Computed properties of AgGaP2Se5S (P1)

This crystal was built from AgGaP2S6 (C2; itself a constructed crystal) by replacing 83.3% of the S by Se in an ordered pattern.

Our DFT code relaxed the cell in r2SCAN+D3(BJ), with our DFT code's soft PAW datasets, plane waves to 500 eV, Gaussian smearing of 0.02 eV. A copy was also relaxed with the hybrid HSE06+D3(BJ) (our DFT code) and rVV10 (our DFT code).

Computing times, on virtual CPUs of a shared AMD EPYC server
Method | k-points | One run
r2SCAN+D3(BJ) (our DFT code) | 5×5×4 | 2.5 min on 1 CPU
rVV10 (our DFT code) | 5×5×4 | 2 min on 1 CPU
r2SCAN+D3(BJ) (our DFT code, second run) | 5×5×4 | 89 s on 1 CPU
HLE17 (VASP) | 5×5×4 | not given
HSE06+D3(BJ) (our DFT code) | 3×3×3 | 2 min on 1 CPU
One run is the wall time to compute the 10-atom cell from scratch, at fixed geometry with those k-points, plus any analysis of its bands, orbitals and charges, which differs between methods. Semilocal runs correct the energies, forces and stresses of HSE06+D3(BJ) (our DFT code) for a coarse k-mesh, and a single run's time leaves them out.

The formation energy's elemental references include orthorhombic P and the S8 molecule. HSE06+D3(BJ) (our DFT code): In tests on layered crystals, this functional made a layer's own lattice about 1% too small, and put the layers about 3% too close. The HSE06+D3(BJ) k-mesh is coarse, which can put its gap about 0.05 eV off.

Property | Method and value
Band gap (eV) | r2SCAN+D3(BJ) gives 0.92, HSE06+D3(BJ) gives 1.48, rVV10 gives 0.24
Formation energy (eV/atom) | r2SCAN+D3(BJ) gives −0.305, HSE06+D3(BJ) gives −0.313, rVV10 gives −0.203
Volume per atom (Å³) | r2SCAN+D3(BJ) gives 23.11, HSE06+D3(BJ) gives 21.95, rVV10 gives 24.12
Bulk modulus (GPa) | HSE06+D3(BJ) gives 36, rVV10 gives 30

In r2SCAN+D3(BJ) the gap is indirect; the valence edge is mainly Se p; the conduction edge is mainly Se p and Ga s.

At 0 K, r2SCAN+D3(BJ) finds no imaginary vibration at the zone centre.

The crystal is triclinic (P1). Its primitive cell in extended XYZ format, in Å:
10
Lattice="3.1817 -5.4892 0.0224 3.1204 5.454 -0.0171 -2.0592 -0.0123 6.7013" pbc="T T T"
P 3.165 -1.868 1.139
P 1.074 -1.92 5.607
Se 4.065 0.047 1.721
Se 0.229 0.015 4.974
Se 1.173 1.871 1.701
Se 3.182 -2.089 4.994
Se 1.05 -2.018 1.71
S 3.061 1.925 5.086
Ga 1.091 1.765 6.693
Ag 4.226 -0.063 6.62